Relaxed structures from a DFT study of a free-standing 0.91 nm thick (110) film of MoSi2 (I4/mmm); 4 atomic layers

They can include metastable forms, forms that only their symmetry keeps from distorting, and reference structures, such as a clean host or a free molecule. Many lattices were held, and may come from another functional.

A film (4 Mo and 8 Si atoms), relaxed in PBEsol:
12
Lattice="4.5187 0 0 2.2478 3.9199 0 0 0 21.8" pbc="T T F"
Si 1.1 0.637 7.524
Si 5.666 3.282 7.524
Mo 3.383 1.96 7.608
Mo 0 0 9.789
Si 2.266 1.313 9.755
Si 4.5 2.607 9.755
Si 1.117 0.647 12.045
Mo 3.383 1.96 12.011
Si 5.65 3.273 12.045
Mo 0 0 14.192
Si 2.283 1.322 14.276
Si 4.484 2.597 14.276

A film (4 Mo and 8 Si atoms), relaxed in r2SCAN:
12
Lattice="4.5187 0 0 2.2478 3.9199 0 0 0 21.8" pbc="T T F"
Si 1.099 0.636 7.518
Si 5.668 3.283 7.518
Mo 3.383 1.96 7.589
Si 2.268 1.314 9.748
Si 4.498 2.606 9.748
Mo 0 0 9.782
Mo 3.383 1.96 12.018
Si 1.115 0.646 12.052
Si 5.651 3.274 12.052
Mo 0 0 14.211
Si 2.285 1.323 14.282
Si 4.482 2.596 14.282
